Relaxed point defects in Li2SnSe3 (Cmc21)

Each is one defect in a periodic cell, named by the atoms that it adds and removes. Nearby atoms may have rearranged, and its site needn't be the most stable one. Unless it was free, the lattice is the bulk crystal's, which may come from another functional.

Li in place of one Se atom (Li25Se35Sn12, charge -2, atomic moments summing to 0.7 μB), loosely relaxed in r2SCAN+rVV10:
72
Lattice="12.6614 0 0 0 0 -13.453 6.3307 10.861 -6.7265" pbc="T T T"
Se 10.599 9.51 -17.882
Se 14.72 9.512 -17.891
Se 6.337 9.394 -17.54
Li 16.697 8.218 -16.957
Li 8.631 8.216 -16.936
Sn 12.662 8.512 -16.9
Se 12.659 5.959 -16.841
Sn 6.328 9.979 -14.753
Se 6.332 4.847 -14.484
Se 8.404 8.507 -14.432
Se 16.918 8.496 -14.448
Se 12.664 8.66 -14.313
Se 12.653 1.258 -14.088
Se 10.431 4.784 -14.122
Se 14.898 4.808 -14.122
Sn 12.659 5.995 -14.088
Sn 6.335 2.368 -13.698
Li 8.404 6.186 -13.56
Li 10.409 9.743 -13.631
Li 14.918 9.727 -13.626
Li 4.27 6.192 -13.542
Li 2.298 2.504 -13.24
Li 10.358 2.491 -13.22
Sn 12.665 0.931 -11.519
Se 12.659 6.075 -11.28
Se 6.343 2.361 -11.068
Se 10.537 9.608 -11.133
Se 14.797 9.598 -11.128
Se 4.259 5.955 -11.022
Se 8.398 5.971 -11.033
Se 6.33 9.49 -10.661
Se 1.956 2.234 -10.641
Se 10.715 2.228 -10.63
Li 10.546 4.861 -10.433
Li 14.762 4.857 -10.423
Sn 12.664 8.492 -10.437
Li 4.171 1.019 -10.258
Sn 6.335 4.847 -10.282
Li 8.502 1.012 -10.246
Li 8.628 8.335 -10.105
Li 16.701 8.323 -10.101
Li 12.651 3.337 -8.94
Sn 6.331 9.623 -8.091
Se 10.686 4.745 -7.866
Se 14.602 4.755 -7.858
Se 12.666 8.464 -7.906
Se 4.163 1.324 -7.709
Se 8.496 1.313 -7.701
Se 6.33 4.781 -7.669
Se 8.476 8.497 -7.519
Se 16.851 8.488 -7.517
Li 4.072 5.983 -7.056
Sn 6.331 2.249 -6.968
Li 8.578 5.992 -7.048
Li 10.656 9.733 -6.988
Li 14.677 9.734 -6.997
Sn 12.637 6.043 -6.628
Li 2.806 3.016 -6.323
Li 9.844 3.014 -6.315
Sn 12.666 1.016 -5.155
Se 4.165 5.761 -4.437
Se 8.494 5.768 -4.432
Se 6.338 2.279 -4.334
Se 2.001 2.237 -4.116
Se 10.672 2.234 -4.118
Sn 6.33 4.802 -3.665
Li 4.126 1.068 -3.508
Li 8.548 1.063 -3.52
Li 10.442 4.593 -3.187
Li 14.879 4.599 -3.184
Se 8.462 1.315 -0.962
Se 4.204 1.313 -0.949

Li in place of one Sn atom (Li25Se36Sn11, charge -3), loosely relaxed in r2SCAN+rVV10:
72
Lattice="12.6614 0 0 0 0 -13.453 6.3307 10.861 -6.7265" pbc="T T T"
Se 14.764 9.618 -17.774
Se 10.558 9.614 -17.738
Se 6.364 9.521 -17.482
Li 16.839 8.289 -17
Sn 12.669 8.541 -17.029
Li 8.514 8.264 -16.935
Sn 6.33 9.572 -14.979
Se 6.327 4.827 -14.398
Se 12.672 8.433 -14.391
Se 16.843 8.403 -14.399
Se 14.764 4.801 -14.279
Se 8.459 8.399 -14.342
Se 10.574 4.796 -14.249
Se 12.65 1.406 -14.074
Sn 6.332 2.332 -13.668
Sn 12.672 5.951 -13.606
Li 4.195 6.068 -13.557
Li 10.481 9.67 -13.593
Li 14.857 9.671 -13.554
Li 8.464 6.052 -13.541
Li 2.186 2.438 -13.117
Li 10.472 2.429 -13.074
Li 12.673 1.197 -11.268
Se 6.342 2.41 -11.053
Se 4.281 6.067 -11.021
Se 8.422 6.05 -11.006
Se 12.69 6.054 -10.994
Se 10.57 9.612 -11.048
Se 14.772 9.621 -11.011
Se 2.108 2.361 -10.668
Se 10.577 2.334 -10.629
Se 6.324 9.691 -10.595
Li 10.484 4.726 -10.306
Li 14.895 4.744 -10.302
Sn 6.346 4.897 -10.31
Sn 12.666 8.54 -10.263
Li 4.171 1.205 -10.224
Li 8.502 1.189 -10.227
Li 8.563 8.403 -10.065
Li 16.76 8.391 -10.03
Li 2.02 2.486 -8.172
Li 10.595 2.493 -8.118
Sn 6.331 9.871 -7.91
Se 4.232 1.186 -7.669
Se 8.392 1.169 -7.675
Se 6.329 4.769 -7.681
Se 10.523 5.087 -7.736
Se 14.78 5.059 -7.721
Se 12.657 8.573 -7.635
Se 8.419 8.518 -7.538
Se 16.911 8.517 -7.507
Se 12.65 1.106 -7.328
Sn 6.318 2.26 -6.927
Sn 12.654 6.032 -6.943
Li 14.855 9.806 -6.854
Li 4.255 6.095 -6.802
Li 8.395 6.115 -6.783
Li 10.463 9.791 -6.814
Sn 12.665 1.279 -4.69
Se 2.161 2.457 -4.451
Se 10.515 2.485 -4.494
Se 6.333 2.328 -4.281
Se 4.185 5.826 -4.295
Se 8.492 5.819 -4.28
Se 12.661 6.038 -4.295
Sn 6.334 4.831 -3.576
Li 4.082 1.167 -3.49
Li 8.6 1.199 -3.506
Li 14.742 4.673 -3.353
Li 10.591 4.663 -3.32
Se 4.184 1.327 -0.939
Se 8.493 1.354 -0.949

Li in place of one Sn atom (Li25Se36Sn11, charge -2, atomic moments summing to 0.6 μB), loosely relaxed in r2SCAN+rVV10:
72
Lattice="12.6614 0 0 0 0 -13.453 6.3307 10.861 -6.7265" pbc="T T T"
Se 10.526 9.591 -17.769
Se 14.808 9.595 -17.798
Se 6.371 9.316 -17.482
Sn 12.673 8.597 -17.027
Li 8.572 8.171 -16.859
Li 16.798 8.199 -16.911
Sn 6.342 9.526 -14.975
Se 6.329 4.832 -14.392
Se 12.676 8.509 -14.394
Se 8.522 1.401 -14.307
Se 10.591 4.833 -14.263
Se 14.747 4.836 -14.282
Se 8.48 8.41 -14.284
Se 16.846 8.42 -14.329
Se 12.648 1.347 -14.184
Sn 6.33 2.357 -13.621
Li 8.46 6.044 -13.552
Sn 12.67 6.021 -13.624
Li 4.203 6.063 -13.564
Li 10.47 9.755 -13.589
Li 14.879 9.764 -13.562
Li 2.063 2.516 -13.138
Li 10.592 2.517 -13.098
Li 12.666 0.791 -11.603
Se 6.332 2.359 -11.004
Se 4.235 5.935 -11.031
Se 8.438 5.926 -11.019
Se 12.674 6.148 -11.008
Se 10.551 9.676 -11.041
Se 14.779 9.689 -11.015
Se 6.326 9.609 -10.689
Se 1.669 2.397 -10.599
Se 11.006 2.377 -10.564
Li 3.984 1.179 -10.284
Li 8.672 1.176 -10.297
Sn 6.334 4.858 -10.278
Sn 12.663 8.631 -10.272
Li 10.578 4.79 -10.228
Li 14.765 4.801 -10.223
Li 8.591 8.327 -10.14
Li 16.729 8.323 -10.124
Sn 6.329 9.801 -8.035
Li 2.016 2.545 -7.937
Li 10.63 2.545 -7.864
Se 8.402 1.242 -7.764
Se 4.241 1.249 -7.746
Se 6.329 4.821 -7.651
Se 10.524 5.133 -7.701
Se 14.785 5.117 -7.688
Se 8.43 8.505 -7.603
Se 16.894 8.502 -7.587
Se 12.655 8.62 -7.648
Se 12.668 1.064 -7.346
Sn 6.327 2.311 -6.949
Sn 12.654 6.1 -6.919
Li 10.448 9.802 -6.854
Li 14.865 9.81 -6.884
Li 4.256 6.145 -6.751
Li 8.4 6.155 -6.74
Sn 12.669 1.218 -4.726
Se 10.527 2.453 -4.558
Se 2.15 2.435 -4.506
Se 6.337 2.298 -4.303
Se 4.168 5.775 -4.27
Se 8.506 5.762 -4.262
Se 12.661 6.093 -4.283
Sn 6.334 4.799 -3.571
Li 4.057 1.203 -3.434
Li 8.632 1.233 -3.434
Li 14.709 4.63 -3.357
Li 10.621 4.61 -3.336
Se 4.146 1.381 -0.855

Sn in place of one Se atom (Li24Se35Sn13, charge -2), loosely relaxed in r2SCAN+rVV10:
72
Lattice="12.6614 0 0 0 0 -13.453 6.3307 10.861 -6.7265" pbc="T T T"
Se 14.769 9.588 -17.782
Se 10.521 9.684 -17.736
Se 6.331 9.503 -17.589
Li 8.58 8.181 -16.971
Sn 12.628 8.609 -16.994
Li 16.748 8.179 -16.936
Sn 6.395 9.814 -14.809
Se 8.375 8.239 -14.479
Se 6.3 4.717 -14.428
Se 10.592 5.037 -14.391
Se 16.961 8.405 -14.434
Se 12.61 8.666 -14.38
Se 14.811 5.152 -14.332
Se 12.652 1.21 -14.143
Li 2.194 2.625 -13.819
Li 10.427 2.563 -13.767
Li 10.165 9.779 -13.736
Li 15.015 9.787 -13.75
Sn 6.302 2.245 -13.609
Sn 12.664 6.148 -13.622
Li 8.38 5.989 -13.522
Li 4.345 6.159 -13.463
Sn 12.605 1.086 -11.547
Se 2.033 2.421 -11.157
Se 10.501 2.376 -11.198
Se 14.759 9.567 -11.162
Se 10.535 9.602 -11.147
Se 6.272 2.243 -10.971
Se 4.228 5.831 -10.981
Se 8.448 5.78 -11.021
Se 12.631 6.062 -10.994
Se 6.385 9.654 -10.821
Li 8.566 8.236 -10.284
Li 16.799 8.302 -10.309
Sn 12.642 8.578 -10.345
Sn 6.335 4.74 -10.225
Li 8.618 1.106 -10.121
Li 10.561 4.644 -10.138
Li 14.751 4.743 -10.124
Li 3.864 1.162 -9.937
Sn 6.351 9.649 -8.237
Sn 13.28 1.859 -7.834
Se 6.322 4.537 -7.68
Se 8.453 8.414 -7.696
Se 16.871 8.467 -7.722
Se 12.674 8.577 -7.701
Se 8.952 1.369 -7.643
Se 10.573 4.976 -7.632
Se 3.18 1.361 -7.482
Se 14.715 4.875 -7.542
Sn 6.421 1.768 -7.221
Li 4.358 6.075 -6.993
Li 8.3 6.032 -6.931
Sn 12.651 6.109 -6.897
Li 14.881 9.768 -6.869
Li 10.436 9.716 -6.822
Li 9.881 3.06 -6.114
Li 3.281 3.262 -5.71
Sn 12.772 1.364 -4.973
Se 6.264 2.235 -4.442
Se 4.223 5.728 -4.449
Se 8.431 5.758 -4.406
Se 12.616 6.118 -4.28
Se 10.667 2.3 -3.875
Se 2.031 2.391 -3.654
Li 8.455 1.102 -3.602
Sn 6.338 4.652 -3.622
Li 4.163 1.084 -3.48
Li 10.565 4.746 -3.425
Li 14.716 4.862 -3.353
Se 8.392 1.246 -1.037
Se 4.212 1.201 -0.948

Sn in place of one Se atom (Li24Se35Sn13, charge -1, atomic moments summing to 0.6 μB), loosely relaxed in r2SCAN+rVV10:
72
Lattice="12.6614 0 0 0 0 -13.453 6.3307 10.861 -6.7265" pbc="T T T"
Se 10.538 9.621 -17.789
Se 14.759 9.554 -17.81
Se 6.351 9.39 -17.688
Li 8.626 8.083 -17.081
Sn 12.635 8.544 -17.029
Li 16.736 8.211 -16.903
Sn 6.468 9.871 -14.954
Se 8.402 8.251 -14.577
Se 6.32 4.788 -14.414
Se 12.617 8.606 -14.411
Se 16.978 8.604 -14.419
Se 10.579 4.969 -14.347
Se 14.832 5.126 -14.285
Se 12.647 1.282 -14.166
Li 2.215 2.641 -13.669
Li 10.236 9.687 -13.728
Li 14.916 9.821 -13.72
Sn 6.288 2.295 -13.627
Sn 12.658 6.102 -13.624
Li 10.37 2.562 -13.527
Li 8.414 6.048 -13.485
Li 4.344 6.293 -13.544
Sn 12.61 0.975 -11.607
Se 14.751 9.52 -11.162
Se 4.23 5.869 -11.058
Se 10.538 9.582 -11.144
Se 10.55 2.227 -10.976
Se 1.998 2.328 -11.004
Se 6.277 2.286 -10.987
Se 8.468 5.804 -10.979
Se 12.619 6.024 -11.001
Se 6.414 9.61 -10.824
Sn 6.317 4.789 -10.265
Li 16.813 8.31 -10.299
Sn 12.636 8.533 -10.345
Li 10.571 4.617 -10.175
Li 14.778 4.779 -10.186
Li 8.59 8.25 -10.217
Li 8.504 1.042 -10.137
Li 3.993 1.091 -10.06
Sn 6.357 9.694 -8.259
Sn 13.463 1.927 -7.972
Se 6.259 4.715 -7.683
Se 12.647 8.507 -7.709
Se 16.859 8.557 -7.732
Se 8.598 1.427 -7.636
Se 10.661 4.77 -7.641
Se 14.811 4.954 -7.594
Se 8.447 8.468 -7.641
Se 3.527 1.367 -7.514
Sn 6.191 2.096 -7.054
Li 8.416 6.029 -7.04
Sn 12.664 6.036 -6.903
Li 4.336 6.23 -6.897
Li 10.473 9.743 -6.861
Li 14.827 9.798 -6.891
Li 9.572 3.159 -5.96
Li 3.17 3.361 -5.722
Sn 12.76 1.29 -5.078
Se 8.493 5.61 -4.489
Se 4.222 5.742 -4.392
Se 6.254 2.231 -4.339
Se 12.631 6.043 -4.286
Se 10.662 2.198 -3.939
Se 1.99 2.371 -3.73
Li 8.476 1.026 -3.575
Sn 6.351 4.687 -3.589
Li 4.097 1.066 -3.471
Li 10.612 4.621 -3.372
Li 14.722 4.813 -3.294
Se 8.396 1.303 -1.018
Se 4.188 1.251 -0.939

Sn in place of one Li atom (Li23Se36Sn13, charge +3), loosely relaxed in r2SCAN+rVV10:
72
Lattice="12.6614 0 0 0 0 -13.453 6.3307 10.861 -6.7265" pbc="T T T"
Se 14.747 9.589 -17.857
Se 10.553 9.666 -17.882
Se 6.27 9.587 -17.393
Li 8.542 8.354 -17.226
Sn 12.629 8.556 -17.132
Li 16.642 8.251 -16.913
Sn 6.164 9.666 -14.79
Se 14.589 4.85 -14.456
Se 8.505 8.475 -14.49
Se 12.59 8.552 -14.477
Se 6.354 4.836 -14.407
Se 10.512 4.906 -14.386
Se 16.797 8.382 -14.325
Se 12.717 1.276 -14.021
Sn 6.423 2.216 -13.648
Li 4.072 5.979 -13.611
Sn 12.691 6.149 -13.602
Li 14.773 9.755 -13.613
Li 10.586 9.878 -13.557
Li 10.399 2.382 -13.474
Sn 8.433 6.12 -13.539
Li 2.303 2.598 -13.329
Sn 12.676 1.215 -11.383
Se 4.2 5.945 -11.097
Se 14.788 9.488 -11.111
Se 10.543 9.572 -11.1
Se 6.447 2.313 -11.044
Se 10.512 2.348 -10.966
Se 8.442 5.964 -10.985
Se 12.642 6.043 -11.035
Se 2.128 2.358 -10.82
Se 6.299 9.541 -10.642
Sn 6.195 4.762 -10.314
Sn 12.657 8.551 -10.291
Li 8.571 1.007 -10.151
Li 4.23 1.109 -10.244
Li 14.758 4.78 -10.167
Li 10.689 4.66 -10.147
Li 16.662 8.254 -9.99
Li 8.617 8.465 -10.015
Sn 6.315 9.657 -7.984
Se 4.242 1.347 -7.744
Se 8.519 1.273 -7.673
Se 6.373 4.844 -7.739
Se 10.521 4.942 -7.688
Se 14.732 4.976 -7.665
Se 12.6 8.558 -7.699
Se 8.469 8.526 -7.496
Se 16.877 8.471 -7.461
Se 12.729 1.194 -7.271
Sn 6.39 2.318 -7
Sn 12.619 6.059 -6.964
Li 10.469 9.961 -6.977
Li 14.792 9.76 -6.935
Li 4.214 6.05 -6.819
Li 8.461 6.118 -6.845
Li 2.358 2.646 -6.682
Li 10.405 2.611 -6.677
Sn 12.698 1.15 -4.608
Se 6.392 2.355 -4.378
Se 4.198 5.86 -4.276
Se 8.483 5.92 -4.32
Se 12.626 6.06 -4.343
Se 2.153 2.33 -4.151
Se 10.592 2.35 -4.123
Li 8.517 1.027 -3.671
Sn 6.358 4.843 -3.725
Li 4.256 1.096 -3.61
Li 10.568 4.759 -3.579
Li 14.686 4.741 -3.533
Se 8.48 1.265 -1.12
Se 4.236 1.544 -1.093

Sn in place of one Li atom (Li23Se36Sn13, charge +1), loosely relaxed in r2SCAN+rVV10:
72
Lattice="12.6614 0 0 0 0 -13.453 6.3307 10.861 -6.7265" pbc="T T T"
Se 14.839 9.513 -17.826
Se 10.583 9.675 -17.82
Se 6.428 9.548 -17.376
Sn 12.676 8.581 -17.072
Li 16.756 8.245 -16.795
Li 8.729 8.298 -16.806
Sn 6.41 9.666 -14.723
Se 14.981 5.443 -14.599
Se 6.391 4.821 -14.418
Se 12.613 8.61 -14.445
Se 8.551 1.352 -14.255
Sn 1.972 2.638 -14.281
Se 10.823 4.76 -14.305
Se 8.524 8.466 -14.258
Se 16.929 8.515 -14.263
Se 12.013 0.989 -13.989
Li 8.591 6.002 -13.696
Sn 6.381 2.359 -13.637
Sn 12.762 6.165 -13.642
Li 14.827 9.792 -13.617
Li 10.492 9.859 -13.599
Li 4.471 6.186 -13.42
Li 10.106 2.776 -12.893
Sn 12.629 1.104 -11.442
Se 2.141 2.377 -11.365
Se 8.46 5.864 -11.142
Se 10.516 9.514 -11.087
Se 14.732 9.722 -11.08
Se 6.319 2.308 -11.035
Se 4.202 5.76 -11.007
Se 12.803 6.09 -11.044
Se 6.264 9.547 -10.699
Se 10.71 2.314 -10.474
Li 8.501 1.044 -10.343
Sn 6.384 4.808 -10.3
Li 16.613 8.211 -10.334
Sn 12.676 8.589 -10.305
Li 4.122 1.169 -10.195
Li 10.634 4.868 -10.231
Li 14.776 4.612 -10.113
Li 8.58 8.213 -10.12
Sn 6.098 9.444 -8.047
Se 8.428 1.259 -7.821
Se 16.644 8.211 -7.771
Se 4.195 1.394 -7.65
Se 6.405 4.834 -7.685
Se 10.453 5.067 -7.728
Se 12.625 8.552 -7.69
Se 14.649 4.848 -7.612
Se 8.325 8.49 -7.561
Se 12.814 1.265 -7.253
Sn 6.392 2.348 -6.966
Li 10.452 2.593 -7.035
Sn 12.578 6.052 -6.952
Li 4.197 5.904 -6.899
Li 14.829 9.727 -6.896
Li 10.416 9.759 -6.89
Li 8.421 6.135 -6.681
Li 2.327 2.611 -6.528
Sn 12.564 1.159 -4.642
Se 10.453 2.423 -4.428
Se 4.327 5.946 -4.387
Se 6.418 2.351 -4.343
Se 12.576 6.083 -4.331
Se 8.536 5.901 -4.193
Se 2.015 2.364 -3.956
Li 4.233 1.083 -3.732
Li 14.78 4.935 -3.69
Sn 6.386 4.832 -3.591
Li 10.599 4.68 -3.365
Li 8.56 1.163 -3.347
Se 4.367 1.246 -1.159

Sn in place of one Li atom (Li23Se36Sn13, charge +2, atomic moments summing to 0.7 μB), loosely relaxed in r2SCAN+rVV10:
72
Lattice="12.6614 0 0 0 0 -13.453 6.3307 10.861 -6.7265" pbc="T T T"
Se 14.84 9.505 -17.842
Se 10.595 9.674 -17.803
Se 6.442 9.562 -17.385
Sn 12.688 8.557 -17.084
Li 8.74 8.279 -16.829
Li 16.763 8.282 -16.787
Sn 6.428 9.658 -14.716
Se 14.903 5.211 -14.556
Se 6.334 4.834 -14.424
Se 12.702 8.544 -14.445
Se 8.534 1.379 -14.281
Se 10.736 4.772 -14.336
Se 8.544 8.455 -14.284
Sn 2.076 2.525 -14.221
Se 16.928 8.54 -14.246
Se 12.205 1.125 -14.052
Li 8.529 6.011 -13.696
Sn 6.383 2.401 -13.615
Sn 12.69 6.106 -13.626
Li 10.546 9.815 -13.621
Li 14.845 9.835 -13.6
Li 4.411 6.182 -13.435
Li 10.043 2.847 -12.883
Sn 12.616 1.116 -11.42
Se 2.145 2.395 -11.413
Se 8.452 5.839 -11.152
Se 10.526 9.498 -11.103
Se 14.74 9.712 -11.076
Se 6.297 2.317 -11.03
Se 4.19 5.793 -11.002
Se 12.795 6.066 -11.039
Se 6.297 9.53 -10.733
Se 10.685 2.319 -10.489
Li 8.475 1.024 -10.348
Sn 6.361 4.827 -10.292
Li 16.631 8.237 -10.306
Sn 12.684 8.58 -10.313
Li 4.13 1.154 -10.159
Li 10.622 4.879 -10.215
Li 14.798 4.648 -10.084
Li 8.637 8.169 -10.121
Sn 6.193 9.495 -8.097
Se 8.4 1.282 -7.84
Se 6.361 4.858 -7.681
Se 10.455 5.067 -7.726
Se 16.708 8.362 -7.725
Se 12.659 8.533 -7.701
Se 4.171 1.377 -7.616
Se 14.675 4.841 -7.574
Se 8.378 8.491 -7.574
Se 12.835 1.271 -7.257
Li 10.44 2.595 -7.051
Sn 6.367 2.366 -6.97
Li 4.185 6.011 -6.882
Sn 12.586 6.042 -6.946
Li 10.471 9.707 -6.867
Li 14.8 9.777 -6.894
Li 8.405 6.123 -6.701
Li 2.344 2.612 -6.465
Sn 12.529 1.14 -4.659
Se 6.393 2.365 -4.35
Se 10.426 2.409 -4.446
Se 4.296 5.977 -4.359
Se 12.573 6.064 -4.329
Se 8.517 5.896 -4.215
Li 4.222 1.075 -3.813
Se 1.959 2.307 -3.8
Li 14.777 4.897 -3.719
Sn 6.361 4.846 -3.606
Li 8.523 1.164 -3.372
Li 10.58 4.677 -3.4
Se 4.398 1.203 -1.185
